Relaxed surfaces of Ti6ZnGa (Pm-3)

Miller indices refer to the conventional cell with roughly a = 5.0 Å. A slab's termination, or an adsorbate's site, needn't be the most stable one. Unless it was free, the lattice is the bulk crystal's, which may come from another functional.

A (100) slab (6 Ga, 36 Ti and 6 Zn atoms, net moment 11.3 μB), relaxed in r2SCAN with the first 16 atoms held:
48
Lattice="7.132 0 0 0 7.132 0 0 0 28.5743" pbc="T T F"
Zn 0 0 12.393
Ti 2.67 0.896 12.393
Ti 0.896 2.67 12.393
Zn 3.566 3.566 12.393
Ti 6.236 4.462 12.393
Ti 4.462 6.236 12.393
Ti 5.349 1.783 13.648
Ti 1.783 5.349 13.648
Ga 3.566 0 14.915
Ti 0.887 0.887 14.915
Ti 2.679 2.679 14.915
Ga 0 3.566 14.915
Ti 4.453 4.453 14.915
Ti 6.245 6.245 14.915
Ti 5.349 1.783 16.181
Ti 1.783 5.349 16.181
Zn 3.568 3.568 7.35
Zn 7.13 7.13 7.35
Ti 2.584 0.982 7.455
Ti 0.982 2.584 7.455
Ti 6.212 4.486 7.471
Ti 4.486 6.212 7.471
Ti 5.349 1.783 8.52
Ti 1.783 5.349 8.52
Ti 4.47 4.47 9.834
Ti 6.228 6.228 9.834
Ga 3.555 0.011 9.866
Ti 0.884 0.884 9.862
Ti 2.682 2.682 9.862
Ga 0.011 3.555 9.866
Ti 5.349 1.783 11.104
Ti 1.783 5.349 11.104
Ti 6.24 4.458 17.445
Ti 4.458 6.24 17.445
Ti 2.656 0.91 17.453
Ti 0.91 2.656 17.453
Zn 3.571 3.571 17.455
Zn 7.127 7.127 17.455
Ti 5.349 1.783 18.778
Ti 1.783 5.349 18.778
Ti 4.465 4.465 19.905
Ti 6.233 6.233 19.905
Ga 3.559 0.007 20.015
Ti 0.853 0.853 19.953
Ti 2.713 2.713 19.953
Ga 0.007 3.559 20.015
Ti 5.349 1.783 21.206
Ti 1.783 5.349 21.206

A (100) slab (6 Ga, 36 Ti and 6 Zn atoms, net moment 6.4 μB), relaxed in r2SCAN with the first 18 atoms held:
48
Lattice="7.132 0 0 0 7.132 0 0 0 29.8292" pbc="T T F"
Ti 5.349 1.783 12.393
Ti 1.783 5.349 12.393
Zn 0 0 13.648
Ti 2.67 0.896 13.648
Ti 0.896 2.67 13.648
Zn 3.566 3.566 13.648
Ti 6.236 4.462 13.648
Ti 4.462 6.236 13.648
Ti 5.349 1.783 14.903
Ti 1.783 5.349 14.903
Ga 3.566 0 16.169
Ti 0.887 0.887 16.169
Ti 2.679 2.679 16.169
Ga 0 3.566 16.169
Ti 4.453 4.453 16.169
Ti 6.245 6.245 16.169
Ti 5.349 1.783 17.436
Ti 1.783 5.349 17.436
Ti 1.783 5.349 7.442
Zn 3.538 3.608 8.618
Zn 0.028 7.09 8.618
Ti 2.652 0.947 8.678
Ti 0.914 2.619 8.678
Ti 6.237 4.455 8.724
Ti 4.461 6.243 8.724
Ti 5.349 1.783 9.766
Ti 1.783 5.349 9.857
Ga 3.562 0.02 11.131
Ti 0.869 0.905 11.115
Ti 2.697 2.661 11.115
Ga 0.004 3.546 11.131
Ti 4.484 4.461 11.116
Ti 6.214 6.237 11.116
Ti 2.637 0.884 18.698
Ti 0.929 2.682 18.698
Zn 3.571 3.585 18.691
Ti 6.25 4.485 18.694
Ti 4.448 6.213 18.694
Zn 7.127 7.113 18.691
Ti 5.349 1.783 19.961
Ti 1.783 5.349 20.106
Ti 0.856 0.863 21.105
Ti 2.71 2.703 21.105
Ti 4.492 4.484 21.148
Ti 6.206 6.214 21.148
Ga 3.577 0.027 21.247
Ga 7.121 3.539 21.247
Ti 5.349 1.783 22.398

A (211) slab (6 Ga, 36 Ti and 6 Zn atoms, net moment 6.2 μB), relaxed in r2SCAN:
48
Lattice="7.132 0 0 0 8.7349 0 0 0 26.0284" pbc="T T F"
Ti 4.659 0.89 7.421
Ti 2.445 5.277 7.419
Ti 1.775 2.13 7.82
Ti 5.376 6.474 7.843
Ga 7.076 4.278 7.902
Zn 0.063 8.641 7.934
Ti 4.409 3.686 8.411
Ti 2.726 8.052 8.422
Ti 6.261 2.148 9.371
Ti 0.878 6.501 9.387
Ti 1.783 3.651 9.847
Ti 5.336 8.016 9.847
Ga 3.574 1.484 9.903
Zn 3.56 5.841 9.909
Ti 0.934 0.709 10.417
Ti 6.193 5.067 10.418
Ti 4.443 3.644 11.465
Ti 2.698 8.01 11.464
Ti 5.35 0.738 11.989
Zn 7.129 2.904 11.967
Ti 1.786 5.095 11.987
Ga 0 7.274 11.966
Ti 2.65 2.192 12.512
Ti 4.469 6.562 12.52
Ti 0.916 0.719 13.517
Ti 6.229 5.084 13.509
Ti 5.348 2.174 14.039
Ti 1.78 6.551 14.041
Zn 3.569 0.008 14.062
Ga 3.566 4.372 14.062
Ti 0.868 3.636 14.564
Ti 6.255 8.003 14.563
Ti 2.632 2.203 15.611
Ti 4.505 6.58 15.611
Ga 7.124 1.427 16.125
Zn 0.006 5.805 16.119
Ti 5.362 3.631 16.182
Ti 1.783 7.995 16.181
Ti 2.688 5.146 16.641
Ti 4.437 0.764 16.658
Ti 0.84 3.594 17.606
Ti 6.289 7.961 17.617
Zn 3.503 3.006 18.095
Ga 3.622 7.369 18.126
Ti 1.791 0.782 18.208
Ti 5.322 5.173 18.185
Ti 6.039 2.022 18.608
Ti 1.121 6.369 18.609

A (110) slab (4 Ga, 24 Ti and 4 Zn atoms, net moment 0.8 μB), relaxed in r2SCAN with the first 12 atoms held:
32
Lattice="5.0431 0 0 0 7.132 0 0 0 28.0766" pbc="T T F"
Ti 2.522 4.453 11.812
Ti 0 6.236 11.803
Ga 2.522 0 12.699
Zn 0 3.566 12.699
Ti 0 0.896 13.595
Ti 2.522 2.679 13.586
Ti 1.255 5.349 14.482
Ti 3.788 5.349 14.482
Ti 2.522 0.887 15.378
Ti 0 2.67 15.369
Zn 0 0 16.265
Ga 2.522 3.566 16.265
Ti 1.273 5.352 7.584
Ti 3.771 5.352 7.584
Ti 0 2.649 8.143
Ti 2.522 0.899 8.312
Zn 0 0.015 9.115
Ga 2.522 3.531 9.12
Ti 0 4.408 10.003
Ti 2.522 6.246 10.013
Ti 1.259 1.792 10.871
Ti 3.784 1.792 10.871
Ti 0 4.476 17.137
Ti 2.522 6.225 17.166
Ti 1.258 1.775 18.096
Ti 3.785 1.775 18.096
Ti 2.522 4.45 18.933
Ti 0 6.241 18.931
Zn 0 3.575 19.816
Ga 2.522 7.106 19.842
Ti 0 1.001 20.642
Ti 2.522 2.56 20.581

A (321) slab (8 Ga, 48 Ti and 8 Zn atoms, net moment 17.2 μB), relaxed in r2SCAN:
64
Lattice="8.7349 0 0 -2.9116 10.8943 0 0 0 24.8055" pbc="T T F"
Ti 5.192 1.585 7.411
Ti 0.59 9.723 7.55
Ga 7.444 3.069 7.74
Ti 6.477 5.596 7.75
Zn 2.999 3.141 7.804
Ti 7.903 0.381 7.851
Ti 0.783 4.944 7.923
Ti 2.15 7.665 8.119
Ti 5.15 8.317 8.591
Ti 3.581 5.656 8.739
Ti 0.79 1.921 9.023
Ti -0.755 7.383 9.02
Zn 2.885 10.121 8.976
Ga -1.512 10.12 9.06
Ti 3.696 0.971 9.331
Ti 5.151 3.7 9.385
Ti 6.594 1.704 10.015
Ti -0.704 4.517 9.997
Ti 2.173 3.55 10.356
Zn 5.82 6.228 10.358
Ga 1.434 6.25 10.364
Ti 0.688 8.989 10.361
Ti 3.636 7.984 10.641
Ti 5.099 10.644 10.711
Ti 2.183 0.588 11.384
Ti -2.189 8.732 11.39
Zn 0.018 2.326 11.712
Ga 4.374 2.35 11.725
Ti 3.638 5.077 11.729
Ti 2.189 10.515 11.732
Ti 6.571 4.073 12.063
Ti -0.726 6.797 12.056
Ti 0.726 4.876 12.749
Ti 2.164 7.6 12.743
Ti 6.546 1.158 13.074
Ti 5.096 6.595 13.077
Zn -0.018 9.346 13.094
Ga 4.361 9.323 13.08
Ti 0.729 0.19 13.421
Ti 2.189 2.941 13.415
Ti 3.636 1.028 14.095
Ti 5.099 3.689 14.164
Ti -0.688 2.683 14.444
Ga -1.434 5.422 14.441
Zn 2.915 5.445 14.448
Ti 6.562 8.122 14.45
Ti 0.704 7.155 14.808
Ti 2.141 9.968 14.791
Ti 3.584 7.972 15.42
Ti 5.039 10.701 15.475
Ga 1.512 1.553 15.745
Zn 5.85 1.552 15.829
Ti 0.755 4.289 15.786
Ti -0.79 9.751 15.783
Ti 5.154 6.016 16.067
Ti 3.585 3.355 16.215
Ti 6.585 4.007 16.687
Ti -0.783 6.728 16.882
Ti 3.744 0.397 16.954
Zn 5.736 8.531 17.002
Ti 2.258 6.076 17.055
Ga 1.291 8.603 17.065
Ti 8.145 1.95 17.255
Ti 3.543 10.087 17.394

A (221) slab (14 Ga, 84 Ti and 14 Zn atoms, net moment 0.6 μB), relaxed in r2SCAN:
112
Lattice="11.2767 0 0 4.5107 13.532 0 0 0 26.475" pbc="T T F"
Ti 5.658 2.642 7.423
Ga 7.899 1.107 7.476
Ti 14.418 12.793 7.497
Ti 3.184 0.927 7.846
Ti 5.379 7.562 7.947
Ti 8.501 3.82 8.176
Ti 2.89 3.876 8.225
Ti 10.912 10.733 8.176
Zn 11.357 3.801 8.329
Zn 13.606 10.381 8.308
Ti 5.071 10.61 8.279
Ti 5.545 0.078 8.591
Ti 7.777 6.785 8.657
Ti 7.921 11.431 8.907
Ti 10.141 1.316 8.959
Ti 5.643 4.709 9.026
Ti 12.426 7.935 8.98
Ga 5.593 13.157 8.981
Ga 3.385 6.349 9.15
Ti 10.056 6.02 9.522
Ti 12.397 12.746 9.463
Ti 1.749 2.286 9.842
Zn 6.758 9.017 9.836
Ti 9.62 9.048 9.782
Zn 4.499 2.285 9.875
Ti 7.293 2.276 9.863
Ti 3.982 8.962 9.887
Ti 14.706 12.012 10.246
Ti 12.436 5.278 10.321
Ti 7.857 13.342 10.614
Ti 10.12 3.201 10.695
Ga 7.864 4.881 10.717
Ti 5.669 6.586 10.745
Ti 12.346 9.908 10.67
Ga 10.128 11.649 10.656
Ti 5.686 11.257 11.127
Ti 3.409 4.504 11.17
Ti 6.194 0.737 11.543
Ti 0.549 0.768 11.525
Zn 9.023 0.757 11.526
Ti 8.479 7.527 11.512
Zn 11.28 7.511 11.54
Ti 2.798 7.494 11.592
Ti 7.906 10.508 11.906
Ti 5.636 3.75 12.006
Ti 3.371 1.686 12.387
Ga 1.132 3.397 12.394
Ti 10.132 5.063 12.418
Ti 5.652 8.465 12.425
Ga 14.644 10.144 12.392
Ti 12.416 11.838 12.379
Ti 7.884 3 12.832
Ti 10.154 9.756 12.788
Zn 6.766 12.777 13.193
Ti 9.585 12.754 13.192
Ti 15.221 12.787 13.201
Zn 4.511 6.017 13.282
Ti 7.333 6.008 13.274
Ti 12.968 6.041 13.283
Ti 10.158 2.262 13.643
Ti 12.4 9.038 13.687
Ti 5.624 10.33 14.05
Ti 7.911 0.199 14.057
Ga 5.634 1.866 14.082
Ti 3.395 3.576 14.088
Ti 10.137 6.956 14.096
Ga 7.909 8.65 14.083
Ti 1.13 1.512 14.469
Ti 3.371 8.287 14.569
Ti 6.217 4.495 14.95
Zn 9.02 4.506 14.949
Ti 11.848 4.525 14.932
Ti 8.478 11.3 14.883
Zn 11.273 11.284 14.935
Ti 14.075 11.267 14.963
Ti 3.357 0.758 15.305
Ti 5.59 7.537 15.348
Ti 5.608 12.209 15.73
Ga 10.178 0.382 15.758
Ti 7.922 2.061 15.78
Ga 12.425 7.145 15.819
Ti 10.208 8.887 15.805
Ti 3.42 5.452 15.861
Ti 7.847 6.782 16.229
Ti 10.118 13.516 16.154
Zn 2.267 2.978 16.6
Ti 5.017 2.977 16.633
Ti 10.75 2.987 16.612
Zn 4.519 9.777 16.639
Ti 7.294 9.833 16.588
Ti 12.934 9.747 16.693
Ti 10.156 6.048 17.012
Ti 12.498 12.774 16.953
Ga 7.891 12.446 17.325
Ti 1.123 0.554 17.449
Ti 7.902 3.947 17.516
Ga 5.684 5.637 17.494
Ti 10.128 10.859 17.495
Ti 3.356 7.363 17.568
Ti 14.776 12.009 17.818
Ti 12.498 5.185 17.884
Zn 6.686 1.462 18.146
Ti 6.206 8.184 18.196
Zn 8.948 8.413 18.167
Ti 3.876 1.387 18.25
Ti 9.542 1.442 18.299
Ti 11.641 8.062 18.299
Ti 5.898 11.233 18.528
Ti 3.582 4.336 18.629
Ga 10.144 4.156 18.999
Ti 8.135 6.002 18.978
Ti 1.108 2.62 19.052

A (312) slab (8 Ga, 48 Ti and 8 Zn atoms, net moment 10 μB), relaxed in r2SCAN with the first 22 atoms held:
64
Lattice="8.7349 0 0 2.9116 10.8943 0 0 0 25.4857" pbc="T T F"
Ti 2.18 0.585 11.393
Ti 6.555 8.759 11.397
Ga 4.367 2.334 11.735
Zn 8.735 2.334 11.735
Ti 9.466 5.054 11.732
Ti 10.915 10.509 11.738
Ti 6.555 4.084 12.077
Ti 5.092 6.804 12.074
Ti 3.643 4.868 12.744
Ti 2.18 7.588 12.741
Ti 6.555 1.164 13.08
Ti 8.004 6.618 13.086
Ga 4.367 9.338 13.083
Zn 8.735 9.338 13.083
Ti 3.643 0.194 13.425
Ti 2.18 2.914 13.421
Ti 0.731 0.977 14.092
Ti 8.004 3.697 14.089
Ti 5.092 2.727 14.434
Ga 1.456 5.447 14.431
Zn 5.823 5.447 14.431
Ti 6.555 8.167 14.428
Ti 7.842 1.681 7.491
Ti 6.686 5.597 7.724
Zn 5.634 3.108 7.806
Ga 1.363 3.166 7.818
Ti 5.116 0.369 7.863
Ti 3.526 4.914 8
Ti 2.409 7.816 8.121
Ti 8.006 8.347 8.626
Ti 9.582 5.737 8.727
Ga 10.185 10.179 9.003
Ti 3.55 1.96 9.07
Ti 5.171 7.345 9.051
Zn 5.788 10.116 9.05
Ti 0.676 0.987 9.351
Ti 7.966 3.745 9.375
Ti 6.493 1.723 9.995
Ti 5.072 4.539 10.04
Ti 2.165 3.546 10.397
Ga 7.309 6.243 10.368
Zn 2.936 6.26 10.379
Ti 3.647 8.96 10.376
Ti 9.488 8.018 10.658
Ti 7.986 10.672 10.688
Ti 3.661 7.146 14.808
Ti 10.917 9.958 14.814
Ti 9.505 7.953 15.407
Ti 8.011 10.675 15.501
Ti 5.115 9.748 15.747
Zn 2.866 1.54 15.789
Ga 7.258 1.587 15.788
Ti 3.617 4.319 15.812
Ti 8.006 6.035 16.037
Ti 9.521 3.348 16.202
Ti 6.604 4.134 16.712
Ti 5.214 6.816 16.847
Ti 0.602 0.488 17.098
Ti 2.105 6.058 17.071
Ga 7.388 8.472 17.075
Zn 3.044 8.647 17.074
Ti 5.019 1.984 17.251
Ti 9.492 10.214 17.408
Ti 6.29 10.723 17.941
